Relaxed structures: R-3m NaYS2(10-14) on Fd-3m Si(110)

4 cells of NaYS2(10-14) on 6 of Si(110), with [04-4-1] along [001]; the film is strained by +2.5% and −3.5% in the plane and +0.5% along its normal. The learned potential PET-MAD placed the film on the substrate, for up to three pairs of terminations. DFT then relaxed up to 6 Å on each side of the interface, with the rest of the substrate held and the rest of the film rigid, and the same atoms of each slab alone.

The interface (12 H, 28 Na, 56 S, 144 Si and 28 Y atoms), relaxed in r2SCAN+rVV10:
268
Lattice="0 10.862 0 -11.5209 0 0 0 0 56" pbc="T T F"
H -11.513 2.223 6.878
H -7.673 2.223 6.878
H -3.832 2.223 6.878
H -9.589 4.58 6.877
H -5.749 4.58 6.877
H -1.909 4.58 6.877
H -11.513 7.654 6.878
H -7.673 7.654 6.878
H -3.832 7.654 6.878
H -9.589 10.011 6.877
H -5.749 10.011 6.877
H -1.909 10.011 6.877
Si -9.593 0.02 8.093
Si -5.753 0.02 8.093
Si -1.913 0.02 8.093
Si -11.513 1.355 8.094
Si -7.672 1.355 8.094
Si -3.832 1.355 8.094
Si -9.593 5.451 8.093
Si -5.753 5.451 8.093
Si -1.913 5.451 8.093
Si -11.513 6.786 8.094
Si -7.672 6.786 8.094
Si -3.832 6.786 8.094
Si -11.515 2.723 9.994
Si -7.675 2.723 9.994
Si -3.834 2.723 9.994
Si -9.594 4.077 9.992
Si -5.754 4.077 9.992
Si -1.914 4.077 9.992
Si -11.515 8.154 9.994
Si -7.675 8.154 9.994
Si -3.834 8.154 9.994
Si -9.594 9.508 9.992
Si -5.754 9.508 9.992
Si -1.914 9.508 9.992
Si -9.599 0.004 11.907
Si -5.758 0.004 11.907
Si -1.918 0.004 11.907
Si -11.517 1.359 11.906
Si -7.677 1.359 11.906
Si -3.836 1.359 11.906
Si -9.599 5.435 11.907
Si -5.758 5.435 11.907
Si -1.918 5.435 11.907
Si -11.517 6.79 11.906
Si -7.677 6.79 11.906
Si -3.836 6.79 11.906
Si -7.681 2.716 13.821
Si -3.84 2.716 13.821
Si 0 2.716 13.821
Si -9.601 4.073 13.821
Si -5.76 4.073 13.821
Si -1.92 4.073 13.821
Si -7.681 8.146 13.821
Si -3.84 8.146 13.821
Si 0 8.146 13.821
Si -9.601 9.504 13.821
Si -5.76 9.504 13.821
Si -1.92 9.504 13.821
Si -9.601 0 15.741
Si -5.76 0 15.741
Si -1.92 0 15.741
Si -7.681 1.358 15.741
Si -3.84 1.358 15.741
Si 0 1.358 15.741
Si -9.601 5.431 15.741
Si -5.76 5.431 15.741
Si -1.92 5.431 15.741
Si -7.681 6.789 15.741
Si -3.84 6.789 15.741
Si 0 6.789 15.741
Si -7.681 2.716 17.661
Si -3.84 2.716 17.661
Si 0 2.716 17.661
Si -9.601 4.073 17.661
Si -5.76 4.073 17.661
Si -1.92 4.073 17.661
Si -7.681 8.146 17.661
Si -3.84 8.146 17.661
Si 0 8.146 17.661
Si -9.601 9.504 17.661
Si -5.76 9.504 17.661
Si -1.92 9.504 17.661
Si -9.601 0 19.581
Si -5.76 0 19.581
Si -1.92 0 19.581
Si -7.681 1.358 19.581
Si -3.84 1.358 19.581
Si 0 1.358 19.581
Si -9.601 5.431 19.581
Si -5.76 5.431 19.581
Si -1.92 5.431 19.581
Si -7.681 6.789 19.581
Si -3.84 6.789 19.581
Si 0 6.789 19.581
Si -7.681 2.716 21.501
Si -3.84 2.716 21.501
Si 0 2.716 21.501
Si -9.601 4.073 21.501
Si -5.76 4.073 21.501
Si -1.92 4.073 21.501
Si -7.681 8.146 21.501
Si -3.84 8.146 21.501
Si 0 8.146 21.501
Si -9.601 9.504 21.501
Si -5.76 9.504 21.501
Si -1.92 9.504 21.501
Si -9.601 0 23.421
Si -5.76 0 23.421
Si -1.92 0 23.421
Si -7.681 1.358 23.421
Si -3.84 1.358 23.421
Si 0 1.358 23.421
Si -9.601 5.431 23.421
Si -5.76 5.431 23.421
Si -1.92 5.431 23.421
Si -7.681 6.789 23.421
Si -3.84 6.789 23.421
Si 0 6.789 23.421
Si -7.689 2.748 25.319
Si -3.827 2.715 25.319
Si -9.621 4.075 25.335
Si -7.655 8.148 25.326
Si -11.511 8.157 25.319
Si -9.586 9.498 25.334
Si -5.742 9.496 25.315
Si -0.024 2.705 25.388
Si -5.747 4.082 25.353
Si -1.932 4.089 25.368
Si -3.831 8.125 25.403
Si -1.907 9.49 25.38
Si -5.742 0.023 27.184
Si -7.679 1.325 27.206
Si -3.802 1.323 27.187
Si -9.555 5.475 27.206
Si -7.649 6.822 27.249
Si -0.007 6.751 27.221
Si -9.618 10.861 27.235
Si -5.771 5.398 27.308
Si -1.94 5.456 27.317
Si -11.516 1.343 27.353
Si -3.877 6.804 27.409
Si -1.908 10.812 27.357
Si -7.623 3.038 28.747
Si -11.489 8.407 28.826
Si -3.75 2.514 29.143
Si -1.895 3.968 29.139
Si -7.713 8.172 29.136
Si -11.285 2.858 29.167
Si -5.586 4 29.223
Si -9.57 9.6 29.208
Si -5.96 9.748 29.174
Si -9.479 4.356 29.251
Si -4.162 8.284 29.304
Si -2.037 9.403 29.351
S -2.072 4.835 31.216
S -10.986 2.124 31.282
S -4.628 7.578 31.419
S -1.825 10.253 31.458
Y -2.218 2.106 31.621
Na -7.615 2.259 31.905
Y -4.89 4.91 31.882
Y -10.398 10.366 31.866
Na -5.007 10.422 31.902
Na -10.455 4.925 31.964
Na -1.742 7.492 31.964
Y -7.651 7.769 31.981
S -10.409 7.673 32.123
S -4.842 2.248 32.235
S -7.529 5.079 32.203
S -7.821 10.417 32.243
S -1.919 2.179 34.437
S -4.728 4.992 34.679
S -10.684 10.421 34.662
Y -4.679 2.288 34.835
Y -7.53 5.011 34.842
Y -10.418 7.72 34.813
S -7.662 7.696 34.79
Na -10.454 2.266 34.87
Na -1.785 4.92 34.873
S -10.352 4.999 34.907
Na -4.684 7.696 34.879
S -1.707 7.704 34.875
Na -7.594 10.435 34.913
S -4.556 10.418 34.91
Y -1.844 10.391 34.874
S -7.468 2.316 34.954
S -4.74 2.253 37.579
S -7.62 4.968 37.579
S -10.5 7.684 37.579
S -1.86 10.399 37.579
S -10.281 2.299 37.739
Y -7.508 2.275 37.659
Na -1.749 2.276 37.659
Y -10.388 4.99 37.659
Na -4.629 4.991 37.659
S -1.64 5.015 37.739
Na -7.51 7.707 37.659
S -4.52 7.73 37.739
Y -1.748 7.706 37.659
Na -10.39 10.422 37.659
S -7.401 10.446 37.739
Y -4.628 10.421 37.659
S -7.593 2.278 40.407
S -10.473 4.994 40.407
S -1.833 7.709 40.407
S -4.713 10.425 40.407
Y -10.362 2.3 40.487
Na -4.603 2.301 40.486
Na -7.483 5.017 40.486
Y -1.721 5.015 40.487
Na -10.363 7.732 40.486
Y -4.601 7.731 40.487
Y -7.481 10.446 40.487
Na -1.722 10.448 40.486
S -1.613 2.324 40.567
S -4.494 5.04 40.567
S -7.374 7.755 40.567
S -10.254 10.471 40.567
S -10.447 2.303 43.234
S -1.806 5.019 43.234
S -4.686 7.734 43.234
S -7.567 10.45 43.234
Na -7.456 2.326 43.314
Y -1.694 2.325 43.314
Na -10.336 5.042 43.314
Y -4.574 5.041 43.314
Y -7.455 7.756 43.314
Na -1.696 7.757 43.314
Y -10.335 10.472 43.314
Na -4.576 10.473 43.314
S -4.467 2.349 43.394
S -7.347 5.065 43.394
S -10.227 7.78 43.394
S -1.587 10.496 43.394
S -1.747 2.309 46.057
S -4.627 5.024 46.057
S -7.507 7.74 46.057
S -10.387 10.455 46.057
Na -10.283 2.317 46.168
S -7.279 2.346 46.168
Y -4.498 2.342 46.155
Na -1.642 5.033 46.168
S -10.16 5.061 46.168
Y -7.378 5.058 46.155
Na -4.522 7.748 46.168
Y -10.258 7.773 46.155
S -1.519 7.777 46.168
Na -7.403 10.464 46.168
S -4.399 10.492 46.168
Y -1.617 10.489 46.155
Y -7.404 2.255 48.811
Y -10.284 4.97 48.811
Y -1.644 7.686 48.811
Y -4.524 10.402 48.811
S -4.622 2.266 48.889
S -7.502 4.982 48.889
S -10.382 7.697 48.889
S -1.742 10.413 48.889
Na -1.556 2.339 48.971
Na -4.436 5.055 48.971
Na -7.316 7.77 48.971
Na -10.197 10.486 48.971
S -10.071 2.357 49.111
S -1.43 5.072 49.111
S -4.311 7.788 49.111
S -7.191 10.503 49.111

The strained slab of R-3m NaYS2(10-14) alone (28 Na, 56 S and 28 Y atoms), relaxed in r2SCAN+rVV10:
112
Lattice="0 10.862 0 -11.5209 0 0 0 0 30.72" pbc="T T F"
S -10.622 2.236 6.74
S -1.982 4.954 6.745
S -4.861 7.667 6.738
S -7.741 10.384 6.741
Na -7.642 2.259 6.871
Na -10.521 4.973 6.883
Na -1.888 7.692 6.869
Na -4.77 10.405 6.871
S -4.553 2.33 6.953
Y -1.77 2.338 7.037
S -7.433 5.046 6.955
Y -4.65 5.053 7.035
S -10.31 7.762 6.952
Y -7.531 7.768 7.037
Y -10.411 10.484 7.036
S -1.67 10.479 6.952
Y -4.682 2.249 9.688
S -1.899 2.248 9.679
Na -10.422 2.278 9.677
Y -7.56 4.967 9.69
S -4.778 4.962 9.677
Na -1.779 4.993 9.676
Y -10.443 7.682 9.69
S -7.658 7.678 9.679
Na -4.658 7.708 9.673
S -10.539 10.394 9.679
Na -7.54 10.424 9.676
Y -1.8 10.397 9.689
S -7.433 2.287 9.788
S -10.313 5.004 9.787
S -1.672 7.718 9.787
S -4.553 10.433 9.787
S -4.716 2.246 12.45
Y -7.484 2.268 12.53
Na -1.726 2.269 12.53
Y -10.365 4.983 12.53
S -7.597 4.961 12.45
Na -4.606 4.984 12.53
S -10.477 7.677 12.45
Na -7.486 7.7 12.53
Y -1.724 7.699 12.53
Na -10.366 10.415 12.53
Y -4.604 10.414 12.53
S -1.836 10.392 12.45
S -10.257 2.292 12.61
S -1.617 5.008 12.61
S -4.497 7.723 12.61
S -7.377 10.438 12.61
S -7.57 2.271 15.278
S -10.45 4.987 15.278
S -1.809 7.702 15.278
S -4.69 10.418 15.278
Y -10.338 2.293 15.358
Na -4.579 2.294 15.358
S -1.59 2.317 15.438
Na -7.459 5.009 15.358
S -4.47 5.033 15.438
Y -1.697 5.008 15.358
Na -10.34 7.725 15.358
S -7.35 7.748 15.438
Y -4.578 7.724 15.358
Y -7.458 10.439 15.358
Na -1.699 10.441 15.358
S -10.231 10.464 15.438
S -10.423 2.296 18.105
S -1.783 5.012 18.105
S -4.663 7.727 18.105
S -7.543 10.443 18.105
Na -7.433 2.319 18.185
Y -1.671 2.318 18.186
Na -10.313 5.035 18.185
Y -4.551 5.034 18.186
Y -7.431 7.749 18.186
Na -1.672 7.75 18.185
Y -10.311 10.464 18.186
Na -4.553 10.466 18.185
S -4.444 2.342 18.265
S -7.324 5.058 18.265
S -10.204 7.773 18.265
S -1.563 10.489 18.265
S -1.723 2.301 20.928
S -4.604 5.017 20.928
S -7.484 7.732 20.928
S -10.364 10.448 20.928
Na -10.259 2.31 21.039
S -7.256 2.339 21.039
Y -4.474 2.335 21.026
Na -1.619 5.026 21.039
S -10.136 5.054 21.039
Y -7.354 5.05 21.026
Na -4.499 7.741 21.039
Y -10.235 7.766 21.026
S -1.496 7.77 21.039
Na -7.379 10.457 21.039
S -4.376 10.485 21.039
Y -1.594 10.482 21.026
Y -7.381 2.248 23.683
Y -10.261 4.963 23.683
Y -1.62 7.679 23.683
Y -4.501 10.394 23.683
S -4.599 2.259 23.76
Na -1.532 2.332 23.842
S -7.479 4.975 23.76
Na -4.413 5.048 23.842
S -10.359 7.69 23.76
Na -7.293 7.763 23.842
S -1.718 10.406 23.76
Na -10.173 10.479 23.842
S -10.047 2.349 23.982
S -1.407 5.065 23.982
S -4.287 7.78 23.982
S -7.167 10.496 23.982
